Relaxed structures from a DFT study of C on Al's site next to C on Al's site in Al2O3 (R-3c)

They can include metastable forms, forms that only their symmetry keeps from distorting, and reference structures, such as a clean host or a free molecule. Many lattices were held, and may come from another functional. Learned potentials proposed many of the starting structures, and made any amorphous part.

A supercell with the defect (30 Al, 2 C and 48 O atoms, charge +2), relaxed in r2SCAN:
80
Lattice="4.7596 8.2438 0 9.5191 0 0 4.7596 -2.7479 -8.6642" pbc="T T T"
Al 14.26 -0.083 -8.496
Al 9.554 0.043 -8.466
Al 16.588 4.142 -8.457
Al 11.901 4.099 -8.424
O 5.598 -1.415 -7.71
O 7.78 0.273 -7.686
O 12.651 5.562 -7.709
O 12.623 -0.129 -7.591
C 7.152 1.372 -7.596
O 15.361 1.38 -7.568
O 10.24 1.517 -7.575
O 7.807 2.517 -7.605
O 12.915 2.697 -7.594
O 10.189 3.976 -7.559
O 14.999 3.964 -7.582
O 17.309 5.586 -7.572
O 10.353 -1.337 -7.532
Al 14.186 5.465 -6.818
Al 9.479 5.551 -6.831
Al 11.943 1.369 -6.749
Al 11.855 -1.369 -6.247
Al 9.559 2.693 -6.166
Al 14.371 2.778 -6.179
O 13.444 1.337 -5.464
O 4.038 -1.517 -5.421
C 7.127 -1.372 -5.4
O 8.437 -1.38 -5.428
O 11.174 0.129 -5.406
O 11.248 2.658 -5.425
O 8.849 4.268 -5.437
O 13.558 4.28 -5.415
O 15.642 5.547 -5.403
O 11.231 5.727 -5.391
O 6.499 -0.273 -5.311
O 8.68 1.416 -5.286
O 6.387 2.682 -5.287
Al 7.137 4.144 -4.573
Al 4.724 -0.043 -4.531
Al 9.537 0.083 -4.5
Al 11.969 4.102 -4.54
Al 7.213 1.471 -4.15
Al 11.917 1.378 -4.087
Al 14.321 5.426 -4.015
Al 9.443 5.498 -4.043
O 3.299 0.009 -3.256
O 5.517 1.22 -3.277
O 12.664 2.865 -3.266
O 10.471 4.146 -3.312
O 7.828 5.399 -3.255
O 14.959 6.978 -3.282
O 8.049 0.013 -3.218
O 10.294 1.26 -3.212
O 7.91 2.915 -3.222
O 5.701 4.115 -3.198
O 12.65 5.396 -3.237
O 10.219 6.946 -3.227
Al 4.787 2.721 -2.421
Al 9.557 2.748 -2.43
Al 7.111 6.89 -2.413
Al 11.877 6.879 -2.391
Al 4.732 0.027 -1.911
Al 9.481 0 -1.902
Al 7.168 4.102 -1.919
Al 11.921 4.112 -1.941
O 1.609 -0.167 -1.11
O 6.374 -0.117 -1.066
O 4.002 1.528 -1.055
O 8.744 1.488 -1.12
O 6.22 2.74 -1.077
O 10.989 2.735 -1.114
O 4.06 4.045 -1.106
O 6.451 5.593 -1.077
O 11.148 5.596 -1.095
O 8.578 6.876 -1.134
O 8.839 4.014 -1.05
O 13.326 6.846 -1.02
Al 4.836 5.494 -0.289
Al 9.477 5.565 -0.317
Al 2.306 1.277 -0.182
Al 7.121 1.37 -0.245

A supercell with the defect (30 Al, 2 C and 48 O atoms, charge +2), relaxed in HSE06:
80
Lattice="4.7596 8.2438 0 9.5191 0 0 4.7596 -2.7479 -8.6642" pbc="T T T"
Al 14.26 -0.085 -8.498
Al 9.553 0.045 -8.466
Al 16.587 4.142 -8.458
Al 11.901 4.098 -8.423
O 5.597 -1.417 -7.715
O 7.777 0.279 -7.692
O 12.651 5.56 -7.712
O 12.623 -0.129 -7.591
C 7.151 1.373 -7.603
O 15.368 1.381 -7.573
O 10.24 1.518 -7.574
O 7.803 2.511 -7.609
O 12.916 2.696 -7.593
O 10.188 3.975 -7.558
O 14.998 3.963 -7.582
O 17.307 5.585 -7.573
O 10.352 -1.336 -7.534
Al 11.944 1.369 -6.75
Al 14.185 5.465 -6.822
Al 9.476 5.552 -6.835
Al 11.854 -1.369 -6.246
Al 9.562 2.692 -6.161
Al 14.372 2.779 -6.174
O 13.446 1.337 -5.463
O 4.039 -1.518 -5.422
C 7.127 -1.373 -5.393
O 8.43 -1.38 -5.423
O 11.174 0.13 -5.406
O 11.25 2.659 -5.424
O 8.85 4.268 -5.438
O 13.559 4.281 -5.415
O 15.641 5.548 -5.403
O 11.235 5.732 -5.387
O 6.502 -0.279 -5.305
O 8.681 1.417 -5.282
O 6.387 2.683 -5.284
Al 7.137 4.146 -4.574
Al 4.725 -0.045 -4.53
Al 9.538 0.085 -4.498
Al 11.97 4.102 -4.539
Al 11.918 1.378 -4.087
Al 7.214 1.472 -4.147
Al 14.321 5.427 -4.014
Al 9.443 5.498 -4.042
O 3.299 0.008 -3.256
O 5.517 1.219 -3.276
O 12.665 2.865 -3.266
O 10.472 4.146 -3.313
O 7.827 5.399 -3.256
O 14.958 6.978 -3.282
O 8.049 0.014 -3.215
O 10.295 1.26 -3.212
O 7.911 2.917 -3.221
O 5.701 4.115 -3.198
O 12.651 5.396 -3.236
O 10.217 6.945 -3.225
Al 4.787 2.721 -2.423
Al 9.559 2.748 -2.433
Al 7.111 6.89 -2.414
Al 11.876 6.88 -2.392
Al 4.732 0.027 -1.91
Al 9.479 0 -1.899
Al 7.168 4.102 -1.918
Al 11.922 4.112 -1.94
O 1.608 -0.169 -1.112
O 6.373 -0.117 -1.066
O 4.002 1.529 -1.056
O 8.743 1.488 -1.12
O 6.22 2.74 -1.076
O 10.989 2.734 -1.118
O 4.061 4.046 -1.107
O 6.452 5.593 -1.076
O 11.147 5.596 -1.097
O 8.577 6.876 -1.135
O 8.84 4.013 -1.05
O 13.325 6.846 -1.019
Al 4.836 5.494 -0.291
Al 9.477 5.565 -0.318
Al 2.305 1.276 -0.185
Al 7.12 1.37 -0.245

A supercell with the defect (30 Al, 2 C and 48 O atoms, charge +2), relaxed in PBEsol:
80
Lattice="4.7596 8.2438 0 9.5191 0 0 4.7596 -2.7479 -8.6642" pbc="T T T"
Al 14.261 -0.078 -8.491
Al 9.553 0.042 -8.465
Al 16.593 4.142 -8.452
Al 11.902 4.101 -8.418
O 5.606 -1.408 -7.7
O 7.776 0.269 -7.685
O 12.649 5.569 -7.701
O 12.623 -0.129 -7.59
C 7.151 1.374 -7.594
O 15.357 1.385 -7.568
O 10.239 1.517 -7.576
O 7.813 2.519 -7.6
O 12.918 2.697 -7.591
O 10.19 3.975 -7.556
O 15 3.965 -7.581
O 17.312 5.588 -7.569
O 10.357 -1.335 -7.533
Al 11.938 1.369 -6.751
Al 14.189 5.467 -6.816
Al 9.487 5.553 -6.828
Al 11.86 -1.369 -6.245
Al 9.551 2.69 -6.169
Al 14.368 2.777 -6.18
O 13.441 1.336 -5.464
O 4.04 -1.517 -5.42
C 7.127 -1.373 -5.402
O 8.441 -1.385 -5.428
O 11.174 0.129 -5.406
O 11.245 2.656 -5.427
O 8.849 4.269 -5.44
O 13.557 4.279 -5.416
O 15.639 5.547 -5.406
O 11.225 5.726 -5.396
O 6.502 -0.268 -5.311
O 8.673 1.407 -5.296
O 6.389 2.675 -5.295
Al 7.136 4.143 -4.578
Al 4.725 -0.042 -4.532
Al 9.537 0.078 -4.505
Al 11.964 4.102 -4.545
Al 7.211 1.464 -4.151
Al 11.917 1.378 -4.087
Al 14.316 5.427 -4.016
Al 9.444 5.498 -4.041
O 3.299 0.009 -3.253
O 5.518 1.218 -3.278
O 12.662 2.866 -3.267
O 10.472 4.145 -3.312
O 7.824 5.398 -3.256
O 14.957 6.978 -3.28
O 8.048 0.014 -3.22
O 10.294 1.256 -3.211
O 7.909 2.915 -3.227
O 5.702 4.114 -3.2
O 12.646 5.397 -3.239
O 10.218 6.947 -3.225
Al 4.787 2.721 -2.425
Al 9.556 2.746 -2.433
Al 7.11 6.889 -2.414
Al 11.877 6.88 -2.393
Al 4.732 0.027 -1.907
Al 9.482 0.002 -1.899
Al 7.169 4.102 -1.919
Al 11.921 4.111 -1.939
O 1.61 -0.167 -1.105
O 6.375 -0.118 -1.066
O 4.001 1.53 -1.054
O 8.744 1.492 -1.121
O 6.22 2.739 -1.079
O 10.99 2.734 -1.113
O 4.06 4.045 -1.107
O 8.841 4.013 -1.052
O 6.454 5.594 -1.077
O 11.152 5.595 -1.093
O 8.576 6.877 -1.132
O 13.326 6.847 -1.02
Al 4.835 5.494 -0.291
Al 9.481 5.565 -0.316
Al 2.308 1.283 -0.181
Al 7.121 1.37 -0.245

A supercell with the defect (30 Al, 2 C and 48 O atoms, charge +2), relaxed in RPBE:
80
Lattice="4.7596 8.2438 0 9.5191 0 0 4.7596 -2.7479 -8.6642" pbc="T T T"
Al 14.261 -0.077 -8.49
Al 9.553 0.042 -8.464
Al 16.594 4.142 -8.452
Al 11.902 4.101 -8.415
O 5.605 -1.405 -7.697
O 7.78 0.264 -7.672
O 12.648 5.568 -7.699
O 12.626 -0.125 -7.59
C 7.152 1.371 -7.586
O 15.354 1.38 -7.558
O 10.241 1.514 -7.576
O 7.814 2.522 -7.59
O 12.913 2.698 -7.591
O 10.193 3.979 -7.556
O 15.002 3.968 -7.58
O 17.315 5.583 -7.568
O 10.352 -1.335 -7.531
Al 11.938 1.37 -6.751
Al 14.188 5.468 -6.816
Al 9.489 5.554 -6.827
Al 11.86 -1.37 -6.245
Al 9.549 2.69 -6.169
Al 14.369 2.776 -6.18
O 13.446 1.335 -5.465
O 4.037 -1.514 -5.421
C 7.126 -1.371 -5.411
O 8.444 -1.38 -5.439
O 11.172 0.125 -5.407
O 11.243 2.661 -5.429
O 8.845 4.265 -5.441
O 13.555 4.276 -5.417
O 15.644 5.546 -5.406
O 11.224 5.722 -5.406
O 6.498 -0.264 -5.324
O 8.673 1.405 -5.3
O 6.39 2.676 -5.298
Al 7.136 4.143 -4.581
Al 4.725 -0.042 -4.532
Al 9.536 0.077 -4.507
Al 11.963 4.102 -4.545
Al 7.212 1.466 -4.153
Al 11.917 1.378 -4.089
Al 14.317 5.426 -4.017
Al 9.442 5.497 -4.042
O 3.295 0.009 -3.254
O 5.521 1.221 -3.279
O 12.665 2.862 -3.268
O 10.468 4.145 -3.313
O 7.825 5.402 -3.256
O 14.957 6.975 -3.282
O 8.043 0.015 -3.219
O 10.296 1.26 -3.213
O 7.912 2.911 -3.226
O 5.698 4.113 -3.2
O 12.648 5.4 -3.239
O 10.22 6.944 -3.227
Al 4.788 2.719 -2.426
Al 9.557 2.747 -2.433
Al 7.109 6.89 -2.413
Al 11.876 6.88 -2.394
Al 4.731 0.029 -1.907
Al 9.481 0.001 -1.899
Al 7.17 4.102 -1.919
Al 11.922 4.111 -1.939
O 1.607 -0.163 -1.106
O 6.373 -0.114 -1.065
O 3.998 1.527 -1.053
O 8.742 1.488 -1.119
O 6.224 2.739 -1.078
O 10.995 2.733 -1.113
O 4.058 4.048 -1.105
O 8.84 4.017 -1.051
O 6.453 5.59 -1.076
O 11.149 5.591 -1.093
O 8.58 6.879 -1.132
O 13.33 6.847 -1.019
Al 4.837 5.495 -0.29
Al 9.481 5.566 -0.315
Al 2.307 1.282 -0.179
Al 7.121 1.37 -0.243
